Relaxed point defects in SnS4K4 (P-43n)

Each is one defect in a periodic cell, named by the atoms that it adds and removes. Nearby atoms may have rearranged, and its site needn't be the most stable one. Unless it was free, the lattice is the bulk crystal's, which may come from another functional.

One S vacancy (K32S31Sn8, charge +2), relaxed in r2SCAN+rVV10:
71
Lattice="12.9544 0 0 0 12.9544 0 0 0 12.9544" pbc="T T T"
Sn 0.03 0.015 0.027
Sn 3.256 6.479 0.024
Sn 9.719 6.487 0.023
K 4.556 1.76 1.105
K 8.443 11.233 1.071
S 4.526 4.943 1.333
S 8.46 8.041 1.32
S 1.442 1.347 1.412
S 11.589 11.581 1.37
K 1.064 4.457 1.542
S 1.909 7.743 1.538
S 10.984 5.144 1.559
K 10.879 1.981 1.816
K 11.83 8.438 1.798
K 5.405 8.276 1.914
K 2.008 10.933 1.939
S 5.173 11.449 1.916
S 7.783 1.55 1.972
K 7.597 4.748 1.959
Sn 6.478 12.947 3.234
K 4.746 4.457 4.403
K 1.845 0.988 4.475
S 4.964 1.308 4.545
K 8.469 8.481 4.481
S 8.018 11.658 4.529
K 11.205 11.825 4.488
K 10.842 5.354 4.709
K 2.1 7.763 4.67
S 11.712 2.145 4.867
S 5.175 7.892 5.029
S 11.691 8.293 4.989
S 7.825 5.06 5.154
S 1.496 10.983 5.15
K 8.305 1.944 5.28
K 4.733 11.001 5.374
Sn 6.444 6.499 6.478
Sn 0.003 9.663 6.472
Sn 12.607 2.86 6.86
K 4.841 2.004 7.559
S 1.679 2.102 7.633
K 8.174 10.919 7.556
S 4.943 5.142 7.758
S 11.437 10.974 7.762
S 7.81 7.809 7.919
S 11.56 4.551 8.005
S 1.331 8.379 7.98
S 7.86 1.442 8.299
K 10.916 7.683 8.29
K 1.907 5.386 8.407
S 4.985 11.616 8.445
K 1.795 11.828 8.407
K 8.332 4.552 8.525
K 4.491 8.46 8.483
K 10.682 0.663 8.965
Sn 6.501 0.032 9.682
S 8.016 11.579 10.885
S 5.183 1.512 11.009
K 2.044 1.965 11.016
K 5.34 4.731 10.956
K 7.597 8.321 11.044
K 11.088 10.794 11.096
K 11.822 4.566 11.236
K 1.171 8.455 11.205
S 1.95 5.132 11.477
S 11.086 7.719 11.454
S 1.356 11.622 11.523
S 4.525 7.998 11.646
S 11.638 1.508 11.686
S 8.399 4.996 11.661
K 4.508 11.223 11.806
K 8.378 1.836 11.887

One Sn vacancy (K32S32Sn7, charge -4), relaxed in r2SCAN+rVV10:
71
Lattice="12.9544 0 0 0 12.9544 0 0 0 12.9544" pbc="T T T"
Sn 9.718 6.478 -0.001
K 4.521 1.753 1.115
K 8.377 11.117 1.063
S 1.334 1.412 1.347
K 1.633 4.985 1.282
S 8.377 7.962 1.306
S 11.498 11.631 1.379
S 11.058 5.173 1.485
K 4.844 7.763 1.494
S 4.671 4.655 1.577
S 1.808 8.056 1.824
K 11.849 8.47 1.799
S 7.937 1.433 2.015
K 11.118 2.091 1.959
K 7.585 4.68 1.99
K 1.978 10.983 2.016
S 5.206 11.452 1.97
Sn 6.52 12.939 3.277
K 1.824 1.22 4.436
K 8.313 8.438 4.387
K 4.503 4.462 4.502
K 11.158 11.825 4.48
K 11.053 5.413 4.64
S 8.005 11.59 4.584
S 5.037 1.248 4.663
K 1.956 7.594 4.726
S 1.272 4.505 4.97
S 11.494 8.495 5.044
S 11.426 1.892 5.111
S 5.142 7.827 5.064
S 7.93 5.097 5.154
S 1.439 11.143 5.23
K 8.273 1.996 5.346
K 4.654 10.915 5.256
Sn 12.912 3.2 6.459
Sn 6.497 6.478 6.479
Sn 12.911 9.758 6.492
K 8.273 10.96 7.606
S 1.441 1.816 7.723
K 4.654 2.043 7.695
S 7.933 7.86 7.801
S 11.425 11.066 7.84
S 11.495 4.463 7.907
S 5.144 5.131 7.896
S 1.27 8.45 7.979
K 1.955 5.362 8.227
K 11.054 7.544 8.314
S 5.037 11.71 8.287
S 8.005 1.367 8.368
K 11.158 1.133 8.472
K 4.498 8.497 8.452
K 1.823 11.738 8.513
K 8.314 4.517 8.566
Sn 6.518 0.017 9.674
K 1.976 1.976 10.937
S 7.936 11.523 10.936
S 5.204 1.505 10.981
K 7.584 8.276 10.963
K 11.116 10.866 10.99
S 1.807 4.903 11.13
K 11.847 4.487 11.153
S 4.67 8.306 11.379
K 4.843 5.199 11.461
S 11.057 7.784 11.468
S 11.499 1.327 11.573
S 8.378 4.992 11.648
S 1.331 11.54 11.601
K 1.632 7.976 11.672
K 4.519 11.207 11.837
K 8.376 1.837 11.888
Sn 12.933 0 12.952

One interstitial S atom (K32S33Sn8, charge -2), relaxed in r2SCAN+rVV10:
73
Lattice="12.9544 0 0 0 12.9544 0 0 0 12.9544" pbc="T T T"
Sn 9.816 6.473 0.012
Sn 12.872 12.952 -0.001
S 0.443 6.387 0.074
K 4.435 1.937 1.045
K 8.376 11.16 1.139
S 8.44 8.019 1.254
S 1.32 1.322 1.403
S 11.48 11.594 1.372
S 4.273 5.063 1.472
S 2.511 8.45 1.632
S 10.729 5.089 1.728
K 5.419 8.122 1.822
K 12.199 8.516 1.781
S 7.742 1.628 1.94
K 10.87 1.995 1.934
K 7.454 4.827 1.912
K 1.008 4.297 2.033
S 5.177 11.512 1.983
K 2.022 11.262 2.104
Sn 6.47 0.092 3.244
K 8.467 8.466 4.377
K 4.546 4.535 4.529
S 8.017 11.715 4.524
K 11.206 11.864 4.504
K 1.814 1.17 4.552
S 4.984 1.363 4.627
K 2.071 7.659 4.566
K 11.021 5.401 4.769
S 11.618 8.461 4.945
S 11.486 1.981 5.083
S 1.395 4.581 5.118
S 7.929 5.112 5.063
S 5.201 7.859 5.092
S 1.485 11.101 5.211
K 4.714 10.958 5.27
K 8.273 2 5.397
Sn 0 3.233 6.503
Sn 6.573 6.476 6.469
Sn 0.003 9.713 6.462
K 8.256 10.957 7.567
K 4.683 1.991 7.723
S 1.451 1.832 7.77
S 11.456 10.987 7.829
S 5.228 5.083 7.857
S 7.937 7.846 7.86
S 1.359 8.396 7.908
S 11.575 4.483 7.984
K 11.027 7.558 8.217
K 2.091 5.343 8.253
S 7.993 1.23 8.446
K 4.526 8.389 8.448
S 4.974 11.571 8.359
K 1.808 11.766 8.432
K 11.189 1.09 8.463
K 8.447 4.474 8.561
Sn 6.455 12.846 9.739
K 2.022 1.727 10.893
S 5.168 1.424 11.008
K 7.48 8.12 11.025
K 10.877 10.969 10.996
S 7.746 11.318 11.029
K 12.209 4.451 11.114
S 2.511 4.594 11.142
K 5.441 4.792 11.12
K 1.018 8.577 11.07
S 10.785 7.878 11.289
S 4.342 7.833 11.494
S 1.286 11.617 11.534
S 11.484 1.378 11.596
S 8.48 4.93 11.679
K 8.377 1.783 11.821
K 4.393 10.943 11.963
Sn 2.836 6.442 12.933

One interstitial S atom (K32S33Sn8, charge -1, atomic moments summing to 0.6 μB), loosely relaxed in r2SCAN+rVV10:
73
Lattice="12.9544 0 0 0 12.9544 0 0 0 12.9544" pbc="T T T"
Sn 12.894 0.028 0.001
S 0.69 6.663 0.261
K 4.471 1.855 1.067
K 8.374 11.16 1.124
S 8.423 7.992 1.293
S 1.355 1.318 1.42
S 4.383 5.013 1.385
S 11.483 11.621 1.36
S 10.86 5.082 1.596
S 2.337 8.235 1.784
K 11.941 8.541 1.836
S 7.742 1.561 1.921
K 7.512 4.761 1.921
K 5.356 8.16 1.856
K 10.881 1.976 1.965
K 1.092 4.308 2.01
S 5.149 11.462 1.957
K 1.983 11.18 2.062
Sn 6.452 0.041 3.232
K 8.424 8.476 4.423
K 4.519 4.527 4.499
S 7.983 11.677 4.526
K 11.171 11.876 4.514
K 1.788 1.148 4.558
S 4.961 1.345 4.573
K 11.014 5.382 4.726
K 2.004 7.621 4.751
S 11.567 8.453 4.986
S 11.441 1.986 5.12
S 1.357 4.558 5.082
S 7.913 5.108 5.059
S 5.16 7.847 5.087
S 1.457 11.077 5.187
K 4.682 10.962 5.306
K 8.234 1.985 5.372
Sn 12.937 3.227 6.515
Sn 6.542 6.466 6.457
Sn 12.925 9.727 6.473
K 8.263 10.956 7.572
K 4.689 1.963 7.657
S 1.474 1.842 7.758
S 5.181 5.07 7.824
S 7.893 7.836 7.864
S 1.344 8.394 7.903
S 11.454 11.002 7.857
S 11.63 4.497 8.048
K 2.051 5.335 8.183
K 10.997 7.559 8.233
S 7.989 1.269 8.425
K 4.523 8.39 8.447
S 4.976 11.574 8.388
K 1.798 11.783 8.413
K 11.185 1.111 8.481
K 8.481 4.479 8.507
Sn 6.479 12.878 9.718
K 2.013 1.748 10.874
S 5.172 1.428 11.013
K 5.447 4.675 10.987
K 7.52 8.165 11.009
K 1.102 8.615 11.004
K 10.916 10.965 11.009
S 7.782 11.358 11.012
S 2.437 4.669 11.102
K 12.184 4.596 11.269
S 10.889 7.836 11.357
S 11.551 1.451 11.601
S 8.43 4.957 11.645
S 4.388 7.908 11.565
S 1.318 11.625 11.556
K 8.423 1.786 11.816
K 4.462 11.082 11.88
Sn 3.024 6.337 12.825
Sn 9.754 6.467 12.953

One interstitial K atom (K33S32Sn8, charge +1), relaxed in r2SCAN+rVV10:
73
Lattice="12.9544 0 0 0 12.9544 0 0 0 12.9544" pbc="T T T"
Sn 3.251 6.453 0.027
Sn 0.001 12.916 -0.001
K 8.392 11.124 1.137
K 4.124 1.492 1.245
S 8.401 7.949 1.323
S 11.467 11.547 1.26
S 4.527 4.982 1.426
S 1.161 1.36 1.538
S 10.951 5.104 1.489
S 1.93 7.766 1.513
K 11.815 8.42 1.746
K 1.073 4.517 1.783
S 7.906 1.497 1.949
K 5.337 8.31 1.913
S 5.153 11.485 1.924
K 11 1.972 2.049
K 1.937 10.906 2.009
K 7.718 4.989 2.353
Sn 6.506 0.026 3.224
K 11.217 11.83 4.447
S 4.988 1.376 4.475
K 4.426 4.508 4.52
K 8.488 8.528 4.54
S 7.993 11.666 4.546
K 1.769 1.086 4.605
K 11.081 5.394 4.708
K 2.028 7.607 4.736
S 11.646 8.437 4.941
S 1.296 4.55 4.955
S 5.215 7.887 4.988
S 11.435 1.931 5.179
S 1.536 10.998 5.168
S 8.015 5.119 5.316
K 4.731 11.014 5.337
K 8.264 1.963 5.401
Sn 0.001 3.241 6.476
Sn 6.477 6.519 6.476
Sn 0 9.718 6.477
K 4.692 1.964 7.551
S 4.939 5.121 7.637
K 8.224 11.016 7.615
S 1.521 1.932 7.773
S 11.419 10.999 7.784
S 11.657 4.55 7.995
S 7.738 7.89 7.962
S 1.308 8.435 8.012
K 1.871 5.393 8.244
K 10.925 7.607 8.216
K 11.189 1.087 8.347
K 8.528 4.508 8.43
K 4.466 8.529 8.413
S 4.961 11.669 8.405
S 7.969 1.376 8.477
K 1.738 11.83 8.505
Sn 6.449 0.026 9.728
K 5.233 4.987 10.599
K 1.955 1.973 10.903
K 11.018 10.905 10.943
S 5.049 1.497 11.003
K 7.614 8.309 11.038
S 7.8 11.484 11.028
K 11.88 4.518 11.167
K 1.138 8.42 11.207
S 11.795 1.36 11.415
S 11.024 7.767 11.441
S 8.427 4.984 11.524
S 2.001 5.104 11.463
S 4.55 7.949 11.629
K 8.832 1.49 11.707
S 1.487 11.546 11.692
K 4.563 11.124 11.815
Sn 9.701 6.453 12.926
K 6.479 3.239 12.953

One interstitial Sn atom (K32S32Sn9, charge +4), relaxed in r2SCAN+rVV10:
73
Lattice="12.9544 0 0 0 12.9544 0 0 0 12.9544" pbc="T T T"
Sn 3.248 6.477 0
Sn 9.706 6.478 0
Sn -0.001 12.952 0
Sn 6.472 12.951 0.002
S 1.302 1.387 1.419
K 4.138 2.164 1.417
S 4.609 5.091 1.383
S 8.345 7.866 1.383
K 8.816 10.795 1.412
S 11.651 11.566 1.421
S 10.96 5.08 1.462
S 1.994 7.876 1.46
S 7.701 1.329 1.572
S 5.244 11.626 1.577
K 1.061 4.598 1.777
K 11.893 8.356 1.775
K 11.119 2.001 2.012
K 7.617 4.783 1.976
K 5.336 8.175 1.974
K 1.834 10.953 2.011
Sn 6.476 0.001 3.339
S 4.958 1.343 4.434
S 8 11.616 4.43
K 1.635 1.105 4.538
K 4.434 4.684 4.507
K 8.525 8.271 4.506
K 11.323 11.851 4.54
K 11.017 5.369 4.688
K 1.941 7.584 4.685
S 1.331 4.511 4.95
S 11.627 8.442 4.948
S 7.845 5.079 5.104
S 5.113 7.875 5.103
S 11.438 1.936 5.168
S 1.519 11.02 5.167
K 8.369 2.072 5.535
K 4.588 10.882 5.53
Sn 0.001 3.262 6.478
Sn 6.48 6.477 6.477
Sn 0.001 9.692 6.477
K 4.589 2.073 7.424
K 8.366 10.882 7.42
S 1.519 1.934 7.785
S 5.111 5.081 7.85
S 7.849 7.874 7.849
S 11.437 11.021 7.784
S 11.626 4.511 8.006
S 1.332 8.442 8.005
K 1.939 5.369 8.268
K 11.021 7.583 8.266
K 11.321 1.106 8.415
K 8.523 4.683 8.447
K 4.433 8.271 8.445
K 1.634 11.849 8.413
S 7.996 1.342 8.525
S 4.955 11.608 8.519
Sn 6.476 12.949 9.613
K 1.834 2.001 10.942
K 11.119 10.952 10.941
K 5.337 4.776 10.979
K 7.617 8.172 10.977
K 11.893 4.595 11.179
K 1.061 8.358 11.177
S 5.244 1.319 11.38
S 7.7 11.623 11.383
S 11.648 1.383 11.535
K 8.812 2.16 11.544
S 1.993 5.079 11.493
S 10.961 7.874 11.491
K 4.137 10.788 11.54
S 1.304 11.57 11.532
S 8.346 5.089 11.571
S 4.609 7.86 11.567

One interstitial Sn atom (K32S32Sn9, charge +2), relaxed in r2SCAN+rVV10:
73
Lattice="12.9544 0 0 0 12.9544 0 0 0 12.9544" pbc="T T T"
Sn 9.686 6.427 0.005
Sn 12.953 12.885 0.003
K 8.371 11.11 1.137
S 11.418 11.51 1.203
K 4.014 1.424 1.286
S 4.654 4.856 1.293
S 8.407 7.954 1.321
S 10.946 5.076 1.493
S 1.076 1.32 1.605
S 2.012 7.64 1.594
S 7.77 1.617 1.836
K 1.049 4.473 1.791
K 11.856 8.389 1.753
K 5.342 8.323 1.894
S 5.156 11.482 1.932
K 1.933 10.847 2.035
K 10.949 1.943 2.066
K 7.759 5.056 2.461
Sn 6.47 0.056 3.212
K 11.296 11.838 4.406
S 4.981 1.402 4.475
K 4.411 4.536 4.473
K 8.509 8.583 4.545
S 8.065 11.784 4.473
K 1.758 1.074 4.649
K 11.121 5.402 4.718
K 2.072 7.594 4.826
S 5.274 7.923 4.941
S 11.66 8.443 4.924
S 1.299 4.543 4.954
S 11.427 1.935 5.178
S 1.553 10.988 5.186
K 8.264 2.002 5.428
S 8.075 5.154 5.399
K 4.725 11.043 5.378
Sn 12.952 3.239 6.477
Sn 6.475 6.547 6.475
Sn 12.953 9.716 6.479
K 4.683 2.003 7.534
S 4.873 5.158 7.553
K 8.225 11.045 7.58
S 1.52 1.933 7.779
S 11.398 10.988 7.772
S 11.654 4.545 8.002
S 7.678 7.922 8.008
S 1.291 8.445 8.034
K 10.882 7.596 8.138
K 1.829 5.403 8.239
K 11.191 1.075 8.309
K 4.444 8.582 8.411
S 7.965 1.407 8.491
K 8.543 4.538 8.478
S 4.888 11.782 8.482
K 1.657 11.837 8.552
Sn 6.475 0.058 9.75
K 5.195 5.053 10.489
K 1.996 1.941 10.889
K 11.021 10.85 10.925
S 7.792 11.484 11.027
S 5.162 1.608 11.123
K 7.614 8.325 11.058
K 11.898 4.477 11.167
K 1.104 8.387 11.206
S 11.877 1.322 11.356
S 10.954 7.653 11.368
S 2.006 5.071 11.463
S 4.549 7.947 11.636
K 8.941 1.421 11.672
S 8.309 4.875 11.653
K 4.579 11.107 11.821
S 1.53 11.506 11.756
Sn 6.479 3.236 12.947
Sn 3.271 6.417 12.95

One interstitial Sn atom (K32S32Sn9, charge +3, atomic moments summing to 0.7 μB), relaxed in r2SCAN+rVV10:
73
Lattice="12.9544 0 0 0 12.9544 0 0 0 12.9544" pbc="T T T"
Sn 9.65 6.362 0.046
Sn 12.953 12.83 0.003
S 4.754 4.735 1.224
K 8.361 11.072 1.153
S 11.392 11.448 1.163
K 3.913 1.416 1.269
S 8.382 7.911 1.325
S 10.908 4.998 1.501
S 2.101 7.496 1.643
S 1.002 1.255 1.657
S 7.699 1.737 1.725
K 1.007 4.408 1.787
K 11.888 8.341 1.755
K 5.324 8.359 1.886
S 5.15 11.522 1.907
K 10.905 1.871 2.114
K 1.932 10.804 2.066
K 7.743 5.063 2.561
Sn 6.43 0.118 3.172
S 4.976 1.48 4.433
K 4.365 4.607 4.43
K 11.356 11.847 4.379
S 8.116 11.932 4.379
K 8.54 8.628 4.545
K 1.756 1.072 4.666
K 11.137 5.405 4.721
S 1.281 4.542 4.939
K 2.099 7.585 4.883
S 5.314 7.987 4.919
S 11.685 8.448 4.903
S 11.411 1.936 5.196
S 1.575 10.984 5.21
K 4.722 11.094 5.412
K 8.259 2.069 5.47
S 8.125 5.22 5.471
Sn 12.952 3.239 6.478
Sn 6.475 6.603 6.477
Sn 12.953 9.716 6.479
K 4.688 2.071 7.488
S 4.82 5.225 7.481
K 8.227 11.092 7.545
S 11.375 10.984 7.747
S 1.536 1.934 7.762
S 11.669 4.543 8.017
S 7.639 7.983 8.035
K 10.856 7.587 8.078
S 1.267 8.449 8.057
K 1.811 5.405 8.236
K 11.194 1.073 8.293
K 4.413 8.628 8.411
S 7.974 1.483 8.527
K 8.587 4.608 8.522
K 1.595 11.846 8.579
S 4.835 11.932 8.576
Sn 6.52 0.119 9.785
K 5.211 5.062 10.39
K 2.043 1.871 10.844
K 11.022 10.804 10.892
S 7.799 11.521 11.05
K 7.63 8.359 11.068
S 5.244 1.734 11.23
K 11.944 4.408 11.169
K 1.068 8.339 11.205
S 11.95 1.256 11.303
S 10.86 7.504 11.318
S 2.046 4.997 11.455
S 4.573 7.908 11.631
K 9.04 1.412 11.69
S 8.205 4.745 11.726
K 4.589 11.072 11.804
S 1.556 11.447 11.795
Sn 6.478 3.237 12.95
Sn 3.307 6.357 12.91

One interstitial Sn atom (K32S32Sn9, charge +1, atomic moments summing to 0.6 μB), relaxed in r2SCAN+rVV10:
73
Lattice="12.9544 0 0 0 12.9544 0 0 0 12.9544" pbc="T T T"
Sn 6.505 3.708 0.005
Sn 9.71 6.526 0.018
Sn 12.951 12.938 0.003
K 8.417 11.181 1.128
K 4.304 1.498 1.193
S 4.778 5.163 1.344
S 11.511 11.562 1.314
S 8.504 8.044 1.408
S 1.259 1.371 1.474
S 10.962 5.09 1.45
S 1.968 7.725 1.577
K 1.065 4.505 1.772
K 11.866 8.456 1.797
S 7.794 1.484 1.941
K 5.412 8.337 1.878
K 10.958 1.937 2.016
K 1.956 10.919 2
S 5.144 11.434 1.952
K 7.9 5.091 2.563
Sn 6.501 12.925 3.257
K 4.444 4.438 4.424
S 4.963 1.302 4.511
K 11.21 11.815 4.489
K 1.766 1.068 4.578
K 8.497 8.535 4.604
S 8.008 11.63 4.581
K 11.137 5.366 4.709
K 2.086 7.57 4.79
S 5.293 7.83 4.922
S 1.304 4.517 4.957
S 11.639 8.401 4.96
S 11.435 1.915 5.162
S 1.525 10.97 5.16
K 4.72 10.958 5.324
K 8.252 1.913 5.407
S 8.121 5.07 5.486
Sn 12.953 3.204 6.477
Sn 6.477 6.466 6.48
Sn 12.953 9.69 6.478
K 4.692 1.915 7.55
S 4.831 5.075 7.48
K 8.231 10.965 7.632
S 1.512 1.91 7.792
S 11.427 10.974 7.794
S 11.65 4.517 7.999
S 7.662 7.84 8.028
S 1.311 8.402 7.999
K 10.868 7.572 8.173
K 1.814 5.365 8.252
K 11.182 1.071 8.377
S 7.979 1.307 8.449
K 4.454 8.531 8.355
S 4.941 11.627 8.371
K 8.513 4.438 8.532
K 1.742 11.813 8.47
Sn 6.44 12.925 9.699
K 5.055 5.057 10.409
K 1.982 1.93 10.936
S 5.132 1.47 11.013
K 10.996 10.922 10.955
S 7.801 11.434 11.002
K 7.54 8.339 11.073
K 11.88 4.508 11.186
K 1.096 8.451 11.163
S 10.998 7.737 11.385
S 11.693 1.372 11.483
S 1.988 5.08 11.51
S 4.451 8.03 11.546
S 8.195 5.182 11.596
S 1.432 11.557 11.646
K 8.652 1.485 11.754
K 4.526 11.174 11.827
Sn 3.249 6.513 12.939

S in place of one K atom (K31S33Sn8, charge +1), relaxed in r2SCAN+rVV10:
72
Lattice="12.9544 0 0 0 12.9544 0 0 0 12.9544" pbc="T T T"
Sn 12.948 -0.001 0.024
Sn 3.202 6.628 0.078
K 8.479 11.227 1.063
K 4.51 1.824 1.231
S 8.487 8.014 1.319
S 1.373 1.386 1.404
S 11.595 11.558 1.405
S 11.029 5.147 1.466
S 1.895 7.862 1.572
S 4.778 5.325 1.676
K 5.525 8.56 1.728
K 11.772 8.452 1.77
S 7.873 1.451 1.942
K 1.104 4.503 1.908
S 5.08 11.552 1.859
K 11.013 1.958 2.031
K 1.948 11.047 2.058
K 7.787 4.605 2.194
Sn 6.496 12.918 3.21
S 4.165 5.537 3.634
S 7.928 11.451 4.446
S 5.037 1.294 4.518
S 5.012 7.226 4.546
K 8.572 8.36 4.458
K 11.161 11.824 4.533
K 1.84 1.204 4.571
K 11.147 5.332 4.681
K 1.823 7.531 4.744
S 11.655 8.406 4.977
S 1.304 4.491 5.076
S 11.395 1.919 5.221
S 1.511 11.026 5.214
S 8.142 5.021 5.3
K 8.212 1.89 5.351
K 4.689 11.056 5.38
Sn 6.458 6.222 6.394
Sn 12.952 9.71 6.513
Sn 12.903 3.209 6.555
K 4.658 2.063 7.473
S 7.422 8.124 7.46
K 8.231 11.129 7.542
S 11.406 10.952 7.84
S 1.461 1.923 7.886
S 5.048 5.165 7.932
S 1.319 8.37 7.991
S 11.63 4.548 8.081
K 10.809 7.583 8.118
K 1.912 5.307 8.289
S 7.942 1.332 8.407
S 4.886 11.689 8.429
K 11.159 1.074 8.488
K 8.523 4.391 8.548
K 4.428 8.485 8.536
K 1.724 11.848 8.46
Sn 6.43 0.028 9.715
K 7.63 8.227 10.804
K 2.016 1.86 10.984
K 5.315 4.676 10.95
K 10.937 10.969 11.001
S 7.757 11.415 10.96
S 5.173 1.529 11.089
K 1.016 8.483 11.149
K 11.934 4.489 11.243
S 10.949 7.727 11.338
S 11.561 1.371 11.611
S 1.36 11.567 11.592
S 2.141 4.99 11.708
S 8.283 4.973 11.693
S 4.577 7.976 11.667
K 8.438 1.762 11.849
K 4.476 11.238 11.799
Sn 9.684 6.453 12.925

S in place of one K atom (K31S33Sn8, charge +3), relaxed in r2SCAN+rVV10:
72
Lattice="12.9544 0 0 0 12.9544 0 0 0 12.9544" pbc="T T T"
Sn 12.952 12.907 0.025
Sn 3.064 6.618 0.114
K 8.412 11.253 1.056
K 4.528 1.73 1.231
S 8.433 8.042 1.268
S 1.414 1.275 1.417
S 11.527 11.563 1.371
S 10.963 5.167 1.47
K 0.975 4.338 1.721
S 4.477 5.027 1.714
S 1.803 7.807 1.651
K 11.706 8.462 1.74
K 10.886 1.958 1.809
K 5.476 8.478 1.783
S 7.816 1.526 1.919
S 5.123 11.493 1.993
K 1.958 10.993 2.068
K 7.68 4.682 2.203
Sn 6.538 0.007 3.249
S 4.361 4.981 3.835
K 8.575 8.497 4.389
K 1.999 1.123 4.523
S 5.11 1.379 4.549
S 2.544 4.538 4.509
S 4.898 6.929 4.481
S 8.082 11.619 4.48
K 11.284 11.888 4.486
K 11.095 5.413 4.622
S 11.813 2.237 4.842
K 1.858 7.645 4.755
S 11.667 8.417 4.962
K 8.311 1.956 5.301
S 1.551 11.019 5.26
S 8.155 5.094 5.394
K 4.815 11.042 5.436
Sn 6.423 6.271 6.441
Sn 0.003 9.701 6.521
Sn 12.698 2.981 6.827
S 7.184 8.342 7.263
K 4.823 2.115 7.486
K 8.218 11.203 7.537
S 1.615 2.057 7.791
S 11.413 10.958 7.832
S 11.66 4.677 7.987
S 5.093 5.215 8.044
K 10.572 7.728 8.033
S 1.284 8.291 7.962
S 7.877 1.385 8.364
K 1.989 5.322 8.439
S 4.848 11.723 8.462
K 1.719 11.871 8.458
K 8.424 4.408 8.627
K 4.361 8.551 8.647
K 10.869 0.817 8.814
Sn 6.41 0.044 9.725
K 7.559 8.278 10.832
S 7.822 11.475 10.918
S 5.167 1.543 11.101
K 2.035 1.834 11.056
K 5.28 4.678 11.072
K 0.94 8.46 11.1
K 10.946 10.844 11.081
K 11.854 4.537 11.248
S 10.882 7.669 11.255
S 1.323 11.526 11.557
S 11.629 1.451 11.657
S 2.055 4.99 11.698
S 8.242 4.951 11.71
S 4.531 7.922 11.78
K 8.394 1.778 11.863
K 4.464 11.274 11.884
Sn 9.628 6.461 12.908

S in place of one K atom (K31S33Sn8, charge -1), relaxed in r2SCAN+rVV10:
72
Lattice="12.9544 0 0 0 12.9544 0 0 0 12.9544" pbc="T T T"
Sn 9.742 6.447 0.069
K 8.469 11.125 1.003
S 4.575 5.052 1.176
K 4.509 1.904 1.286
S 11.596 11.547 1.334
S 1.358 1.39 1.364
S 8.459 7.945 1.406
S 11.133 5.149 1.522
S 1.966 7.844 1.456
K 11.894 8.42 1.781
S 7.875 1.464 1.89
K 1.344 4.563 1.941
K 2.07 10.988 1.927
S 5.269 11.339 1.86
K 11.002 1.991 1.959
K 5.388 8.165 1.977
K 7.477 4.681 2.101
Sn 6.559 12.871 3.163
S 5.023 1.212 4.415
K 1.814 1.142 4.525
S 8.09 11.615 4.504
K 11.239 11.784 4.477
K 2.321 7.507 4.65
K 8.521 8.475 4.564
S 2.841 4.121 4.716
K 10.861 5.324 4.684
S 11.7 8.32 4.942
S 5.303 8.089 5.13
S 1.518 10.996 5.089
S 11.421 1.889 5.166
S 0.966 4.842 5.224
S 7.859 5.053 5.195
K 8.192 1.945 5.3
K 4.705 11.097 5.339
Sn 0.066 9.636 6.416
Sn 6.457 6.495 6.457
Sn 12.786 3.164 6.636
K 4.672 2.379 7.219
K 8.198 10.977 7.578
S 1.493 1.955 7.805
S 7.947 7.851 7.827
S 11.486 10.932 7.755
S 1.411 8.39 7.94
S 11.459 4.439 8.116
S 5.151 5.348 8.077
K 2.051 5.331 8.193
K 11.039 7.559 8.251
S 7.864 1.463 8.358
K 4.583 8.559 8.443
S 4.885 11.746 8.373
K 1.727 11.846 8.387
K 10.988 1 8.475
K 8.363 4.59 8.533
Sn 6.397 0.106 9.651
K 10.983 10.946 10.947
S 7.812 11.507 10.859
K 2.022 2.019 10.983
K 7.62 8.212 10.966
S 5.158 1.511 11.129
K 5.399 4.672 11.057
K 1.11 8.466 11.123
K 11.866 4.494 11.264
S 1.931 5.221 11.363
S 11.565 1.356 11.549
S 10.995 7.799 11.478
S 1.39 11.599 11.529
S 4.532 8.099 11.573
S 8.443 4.935 11.72
K 8.426 1.753 11.812
K 4.535 11.244 11.801
Sn 3.252 6.544 12.857
Sn 0.008 12.95 12.926

S in place of one K atom (K31S33Sn8, charge -3), relaxed in r2SCAN+rVV10:
72
Lattice="12.9544 0 0 0 12.9544 0 0 0 12.9544" pbc="T T T"
S 1.535 8.191 1.229
S 11.364 11.496 1.218
S 8.434 7.882 1.299
S 4.431 2.84 1.352
K 8.175 11.355 1.445
S 0.931 1.374 1.515
S 11.152 5.136 1.465
S 4.488 6.058 1.67
K 1.454 4.471 1.753
K 11.571 8.468 1.826
S 4.887 11.736 1.842
K 7.259 4.596 1.9
K 1.809 11.181 1.913
S 7.856 1.48 2.041
K 10.852 2.042 2.059
K 5.643 8.782 2.197
Sn 5.506 1.038 2.405
K 4.502 4.346 4.324
K 2.109 7.57 4.362
K 1.875 1.102 4.497
K 8.612 8.146 4.548
S 8.231 11.1 4.491
K 11.229 11.679 4.462
S 4.986 1.275 4.747
K 10.946 5.175 4.689
S 1.336 4.53 4.977
S 11.806 8.221 4.997
S 7.787 4.802 5.135
S 1.627 10.933 5.138
K 5.179 11.116 5.068
K 8.134 1.258 5.158
S 11.498 1.847 5.214
S 5.169 7.731 5.201
Sn 0.058 3.189 6.493
Sn 6.52 6.279 6.53
Sn 0.158 9.589 6.459
K 8.425 10.742 7.473
K 4.758 1.984 7.662
S 1.571 1.94 7.854
S 8.007 7.61 7.862
S 11.635 10.848 7.873
S 11.672 4.469 8.009
S 1.466 8.284 7.959
S 5.194 5.056 8.101
K 11.099 7.491 8.211
S 5.082 11.543 8.227
S 8.233 1.045 8.312
K 4.576 8.455 8.308
K 2.067 5.255 8.354
K 1.914 11.843 8.385
K 11.365 0.982 8.457
K 8.471 4.229 8.488
Sn 6.613 12.787 9.565
S 5.329 1.44 10.767
K 7.478 8.096 10.985
K 10.776 10.882 11.014
K 0.959 8.692 11.05
S 7.702 11.291 11.081
K 11.999 4.447 11.218
S 10.944 7.669 11.361
S 4.356 8.327 11.429
S 11.285 1.399 11.542
K 5.235 4.545 11.497
S 1.284 11.819 11.507
S 2.073 5.243 11.589
S 8.351 4.855 11.675
K 4.444 11.409 11.776
K 8.243 1.665 11.942
K 2.541 1.964 11.858
Sn 12.692 0.06 12.894
Sn 9.711 6.35 12.945
Sn 3.141 6.96 12.943
